Trigonal CaMg2N2O8 from first principles

This crystal was modelled from SrMg2P2O8 (P-3; itself a constructed crystal) by replacing Sr by Ca, then replacing P by N.

The geometry is from r2SCAN (our DFT code, 500 eV cutoff) under symmetry constraints. Values from the hybrid HSE06 (our DFT code) and PBEsol (our DFT code) follow a separate relaxation.

Computing times, on virtual CPUs of a shared AMD EPYC server
Method | k-points | One run
r2SCAN (our DFT code) | 6×6×4 | 34 s on 1 CPU
PBEsol (our DFT code) | 6×6×4 | 24 s on 1 CPU
r2SCAN+rVV10 (our DFT code) | 6×6×4 | 19 s on 1 CPU
DD-RSH-CAM (VASP) | 3×3×2 | not given
HSE06 (our DFT code) | 3×3×2 | 28 s on 1 CPU
RPA@r2SCAN (VASP) | n/a | not given
One run is the wall time to compute the 13-atom cell from scratch, at fixed geometry with those k-points, plus any analysis of its bands, orbitals and charges, which differs between methods. One run of DD-RSH-CAM (VASP) leaves out the run for its permittivity. Semilocal runs correct the energies, forces and stresses of HSE06 (our DFT code) for a coarse k-mesh, and a single run's time leaves them out. The RPA's time for a cell covers about twenty starts of its program, on the primitive cell and several k-meshes, which count as one run.

A machine-learned potential finds that this structure, once disturbed, distorts and gains at least 54 meV per atom. The HSE06 k-mesh is coarse, which can put its gap about 0.05 eV off.

The crystal is trigonal, P-3 (No. 147), with a = 4.768 Å, c = 7.799 Å. Its sites are O 2d (2/3, 1/3, 0.423), 6g (0.6339, 0.0468, 0.192); Mg 2d (1/3, 2/3, 0.333); N 2d (2/3, 1/3, 0.251); Ca 1a (0, 0, 0). Ca has 6 O at 2.39 Å; Mg has 4 O at 1.91 to 1.99 Å; N has 4 O at 1.34 to 1.37 Å.

Property | r2SCAN | HSE06 | PBEsol
Band gap (eV) | 5.56 | 6.86 | 4.91
Formation energy (eV/atom) | −1.384 | −1.304 | −1.380
Volume per atom (Å³) | 11.81 | 11.82 | 11.78
Harmonic-mean electron mass (m_e) | 0.568 | 0.570 | 0.561
Long-wavelength refractive index | 1.60 | n/a | 1.65
Highest TO phonon at Γ (cm⁻¹) | 1106 | 1178 | 1079

In r2SCAN the gap is direct; the valence edge is mainly O p; the conduction edge is mainly Mg s and O s. The hybrid DD-RSH-CAM in the program VASP disagrees on the band gap, giving 9.69 eV.

At 0 K, r2SCAN finds it unstable, with imaginary vibration at the zone centre (down to 156i cm⁻¹). The RPA's numerical error is about 5 meV per atom in a crystal with a clear gap and 15 in one without, or at times three times that, so it doesn't resolve smaller differences. In RPA@r2SCAN (VASP), at the r2SCAN geometry, this crystal's formation energy from the elements is −1.375 eV/atom.